Relaxed structures from a DFT study of gaseous BrNO; name: nitrosyl bromide

They can include metastable forms and fragments. An ion may have rearranged or come apart. Learned potentials proposed many of the starting structures.

The neutral form of NOBr (1 Br, 1 N and 1 O atoms, singlet), relaxed in ωB97X-D3(BJ):
3
pbc="F F F"
N -0.512 0.367 -0.145
O 0.101 0.566 -1.072
Br 0.411 -0.934 1.218

The cation of NOBr (1 Br, 1 N and 1 O atoms, charge +1, doublet), relaxed in ωB97X-D3(BJ):
3
pbc="F F F"
N -0.486 0.511 -0.391
O 0.211 0.593 -1.2
Br 0.276 -1.104 1.591

The anion of NOBr (1 Br, 1 N and 1 O atoms, charge -1, doublet), relaxed in ωB97X-D3(BJ):
3
pbc="F F F"
N -0.566 0.671 -0.459
O 0.229 0.596 -1.287
Br 0.337 -1.267 1.746
